Relaxed surfaces of HfScFe4 (F-43m)

Miller indices refer to the conventional cell with roughly a = 7.0 Å. A slab's termination, or an adsorbate's site, needn't be the most stable one. Unless it was free, the lattice is the bulk crystal's, which may come from another functional.

A (111) slab (12 Fe, 3 Hf and 3 Sc atoms, net moment 23.7 μB), relaxed in r2SCAN with the first 6 atoms held:
18
Lattice="4.9723 0 0 -2.4862 4.3062 0 0 0 25.6577" pbc="T T F"
Sc 0 0 11.56
Fe 2.486 1.435 12.066
Hf 0 2.871 12.575
Fe 1.242 0.717 14.098
Fe 3.731 0.717 14.098
Fe 2.486 2.872 14.098
Sc 2.486 1.435 7.44
Fe 0 2.871 8.019
Hf 0 0 8.594
Fe 2.486 0.011 10.01
Fe 1.253 2.147 10.01
Fe 3.719 2.147 10.01
Sc 0 2.871 15.608
Fe 0 0 16.131
Hf 2.486 1.435 16.714
Fe 0 1.449 18.081
Fe -1.231 3.582 18.081
Fe 1.231 3.582 18.081

A (111) slab (24 Fe, 6 Hf and 6 Sc atoms, net moment 46.2 μB), relaxed in r2SCAN with the first 16 atoms held:
36
Lattice="4.9723 0 0 0 8.6123 0 0 0 27.1797" pbc="T T F"
Sc 0 0 11.56
Sc 2.486 4.306 11.56
Fe 2.486 1.435 12.066
Fe 0 5.742 12.066
Hf 0 2.871 12.575
Hf 2.486 7.177 12.575
Fe 1.242 0.717 14.098
Fe 3.731 0.717 14.098
Fe 2.486 2.872 14.098
Fe 1.244 5.023 14.098
Fe 3.728 5.023 14.098
Fe 0 7.178 14.098
Sc 0 2.871 15.62
Sc 2.486 7.177 15.62
Fe 0 0 16.126
Fe 2.486 4.306 16.126
Sc 2.486 1.421 7.485
Fe 0 2.779 8.065
Fe 2.486 7.288 8.099
Hf 2.486 4.356 8.559
Hf 0 8.525 8.582
Fe 2.486 0.01 10.045
Fe 1.253 2.155 10.02
Fe 3.719 2.155 10.02
Fe 0 4.31 10.005
Fe 1.25 6.447 10.042
Fe 3.722 6.447 10.042
Hf 2.486 1.433 16.616
Hf 0 5.74 16.734
Fe 0 1.453 18.112
Fe 1.269 3.537 18.112
Fe 3.704 3.537 18.112
Fe 1.289 7.934 18.11
Fe 3.683 7.934 18.11
Fe 2.486 5.748 18.164
Sc 2.486 1.454 19.621

A (311) slab (20 Fe, 5 Hf and 5 Sc atoms, net moment 39 μB), relaxed in r2SCAN with the first 11 atoms held:
30
Lattice="4.9723 0 0 -2.4862 8.2457 0 0 0 24.8057" pbc="T T F"
Fe 2.486 5.249 10.945
Hf 2.486 0.75 11.74
Fe 1.242 3.373 12.006
Fe 3.731 3.373 12.006
Fe 2.486 7.495 12.004
Sc 0 5.997 12.27
Fe 0 1.501 13.065
Hf 2.486 5.247 13.861
Fe 0 3.747 14.124
Fe -1.242 7.87 14.126
Fe 1.242 7.87 14.126
Hf 0 0.013 7.588
Fe 0 6.756 7.838
Fe 1.22 2.581 7.868
Fe 3.752 2.581 7.868
Sc 2.486 5.214 7.914
Fe 2.486 0.747 8.836
Hf 0 4.506 9.641
Fe 2.486 3.012 9.883
Fe -1.26 7.114 9.862
Fe 1.26 7.114 9.862
Sc 0 1.5 10.183
Sc 2.486 2.245 14.356
Fe 0 5.99 15.167
Hf 0 1.524 15.955
Fe 2.486 0.047 16.183
Fe 1.278 4.106 16.172
Fe 3.695 4.106 16.172
Sc 2.486 6.686 16.603
Fe 2.486 2.222 17.161

A (100) slab (24 Fe, 6 Hf and 6 Sc atoms, net moment 47.2 μB), relaxed in r2SCAN with the first 14 atoms held:
36
Lattice="4.9723 0 0 0 9.9447 0 0 0 25.5479" pbc="T T F"
Sc 2.486 0 11.016
Sc 2.486 4.972 11.016
Fe 0 1.242 11.896
Fe 0 3.731 11.896
Fe 0 6.214 11.896
Fe 0 8.703 11.896
Hf 2.486 2.486 12.774
Hf 2.486 7.458 12.774
Fe 1.242 0 13.652
Fe 3.731 0 13.652
Fe 1.242 4.972 13.652
Fe 3.731 4.972 13.652
Sc 0 2.486 14.532
Sc 0 7.458 14.532
Sc 0 2.486 7.54
Fe 2.486 6.186 8.437
Fe 2.486 8.732 8.437
Fe 2.486 1.223 8.472
Fe 2.486 3.751 8.475
Hf 0 5.036 9.274
Hf 0 9.881 9.276
Fe 1.224 2.487 10.128
Fe 3.748 2.487 10.128
Fe 1.248 7.458 10.106
Fe 3.725 7.458 10.106
Fe 2.486 1.239 15.408
Fe 2.486 3.732 15.427
Fe 2.486 6.212 15.427
Fe 2.486 8.705 15.409
Hf 0 0 16.223
Hf 0 4.972 16.326
Fe 1.227 2.439 17.098
Fe 3.746 2.439 17.098
Fe 1.227 7.507 17.098
Fe 3.745 7.507 17.098
Sc 2.486 0.002 17.993

A (110) slab (20 Fe, 5 Hf and 5 Sc atoms, net moment 38.2 μB), relaxed in r2SCAN with the first 12 atoms held:
30
Lattice="4.9723 0 0 0 7.0319 0 0 0 26.189" pbc="T T F"
Hf 0 0 11.231
Sc 2.486 1.758 11.231
Fe 1.242 4.394 11.231
Fe 3.731 4.394 11.231
Fe 0 2.638 12.472
Fe 2.486 6.154 12.475
Fe 1.244 0.878 13.717
Fe 3.728 0.878 13.717
Hf 2.486 3.516 13.717
Sc 0 5.274 13.717
Fe 0 2.638 14.961
Fe 2.486 6.154 14.958
Fe 0 2.63 7.607
Fe 2.486 6.162 7.605
Sc 0 5.319 8.677
Fe 1.249 0.896 8.791
Fe 3.724 0.896 8.791
Hf 2.486 3.495 8.768
Fe 0 2.657 9.972
Fe 2.486 6.144 9.96
Sc 2.486 1.736 16.151
Fe 1.243 4.398 16.233
Fe 3.729 4.398 16.233
Hf 0 7.03 16.202
Fe 0 2.668 17.474
Fe 2.486 6.125 17.488
Hf 2.486 3.44 18.535
Fe 1.255 0.909 18.576
Fe 3.717 0.909 18.576
Sc 0 5.342 18.71

A (331) slab (28 Fe, 7 Hf and 7 Sc atoms, net moment 54.3 μB), relaxed in r2SCAN with the first 16 atoms held:
42
Lattice="4.9723 0 0 2.4862 10.8369 0 0 0 26.0921" pbc="T T F"
Fe 2.486 0.001 11.33
Fe 3.731 5.418 11.332
Fe 6.214 5.418 11.332
Sc 2.486 2.852 11.936
Fe 2.486 7.416 12.139
Hf 4.972 1.141 12.34
Fe 4.972 3.993 12.943
Fe 3.728 9.41 12.945
Fe 6.217 9.41 12.945
Sc 4.972 6.844 13.55
Fe 2.486 0.572 13.752
Hf 2.486 5.133 13.953
Fe 1.244 2.566 14.558
Fe 3.728 2.566 14.558
Fe 2.486 7.986 14.556
Sc 0 0 15.163
Hf 4.972 0.071 7.706
Fe 4.972 2.906 8.216
Fe 3.712 8.39 8.211
Fe 6.233 8.39 8.211
Sc 4.972 5.74 8.581
Fe 4.972 10.301 8.929
Hf 2.486 3.918 9.153
Fe 1.237 1.425 9.726
Fe 3.736 1.425 9.726
Fe 2.486 6.818 9.696
Sc 2.486 9.686 10.377
Fe 4.972 3.449 10.515
Hf 4.972 7.964 10.721
Fe 4.972 4.554 15.389
Hf 4.972 9.119 15.558
Fe 2.486 1.165 16.177
Fe 3.737 6.581 16.18
Fe 6.208 6.581 16.18
Sc 2.486 4.085 16.867
Fe 2.486 8.585 16.964
Hf 4.972 2.25 17.153
Fe 4.972 5.096 17.684
Fe 3.752 10.519 17.711
Fe 6.193 10.519 17.711
Sc 4.972 7.98 18.355
Fe 2.486 1.684 18.479

A (211) slab (32 Fe, 8 Hf and 8 Sc atoms, net moment 62.9 μB), relaxed in r2SCAN with the first 16 atoms held:
48
Lattice="4.9723 0 0 0 12.1797 0 0 0 26.4846" pbc="T T F"
Sc 0 1.015 11.808
Fe 2.486 2.537 11.806
Hf 0 4.06 11.808
Fe 0 8.629 11.808
Fe 1.244 6.597 12.526
Fe 3.728 6.597 12.526
Hf 2.486 0 13.243
Fe 2.486 4.569 13.243
Sc 2.486 9.135 13.243
Fe 0 10.657 13.242
Fe 1.242 2.537 13.961
Fe 3.731 2.537 13.961
Fe 0 0.509 14.678
Sc 0 5.075 14.678
Fe 2.486 6.597 14.677
Hf 0 8.12 14.678
Sc 2.486 0.968 7.459
Fe 0 2.479 7.582
Hf 2.486 4.023 7.592
Fe 1.265 6.525 8.301
Fe 3.708 6.525 8.301
Sc 0 9.111 8.778
Fe 0 4.552 8.944
Hf 0 0.022 9.026
Fe 2.486 10.689 8.952
Fe 1.259 2.532 9.641
Fe 3.714 2.532 9.641
Fe 2.486 0.513 10.361
Sc 2.486 5.075 10.398
Fe 0 6.61 10.369
Hf 2.486 8.132 10.381
Fe 1.231 10.64 11.062
Fe 3.741 10.64 11.062
Fe 1.233 10.64 15.422
Fe 3.74 10.64 15.422
Sc 2.486 1.021 16.086
Fe 0 2.535 16.12
Fe 2.486 8.612 16.109
Hf 2.486 4.099 16.192
Fe 1.205 6.605 16.762
Fe 3.767 6.605 16.762
Fe 0 4.557 17.537
Fe 2.486 10.696 17.506
Hf 0 12.173 17.526
Sc 0 9.028 17.648
Fe 1.245 2.479 18.19
Fe 3.728 2.479 18.19
Fe 2.486 0.478 18.836

A (210) slab (28 Fe, 7 Hf and 7 Sc atoms, net moment 55.1 μB), relaxed in r2SCAN with the first 15 atoms held:
42
Lattice="7.0319 0 0 -3.516 7.8619 0 0 0 25.6149" pbc="T T F"
Fe 0.878 3.537 11.037
Fe 2.638 7.468 11.038
Hf 0 6.29 11.431
Fe 4.394 1.18 11.825
Fe 2.638 5.111 11.824
Sc -1.758 3.931 12.217
Fe 2.638 2.75 12.611
Fe -2.638 6.682 12.609
Hf 0 1.572 13.003
Fe 2.638 0.394 13.396
Fe 0.878 4.324 13.398
Sc 1.758 7.076 13.79
Fe 4.394 1.965 14.181
Fe -0.878 5.895 14.183
Hf 3.516 4.717 14.576
Sc 5.443 2.483 7.574
Fe 2.585 1.186 8.005
Fe 4.377 5.14 8.033
Hf -3.465 7.855 8.433
Fe 0.891 2.66 8.749
Fe -0.914 6.729 8.77
Sc 1.654 5.454 8.913
Fe 4.42 0.397 9.392
Fe -0.883 4.308 9.472
Hf 3.518 3.139 9.861
Fe 6.149 1.956 10.261
Fe 4.368 5.896 10.263
Sc 1.783 0.791 10.706
Fe -0.887 3.541 14.986
Fe -2.626 7.449 14.99
Sc 1.762 2.346 15.316
Fe 6.149 1.175 15.762
Fe 0.844 5.101 15.759
Hf 3.556 0.015 16.189
Fe 4.377 2.77 16.53
Fe 2.626 6.667 16.506
Sc -1.832 5.533 17.053
Fe 2.574 4.266 17.228
Fe 0.888 0.434 17.27
Hf -0.029 3.089 17.598
Fe 2.554 1.989 17.977
Fe 0.859 5.816 18.005
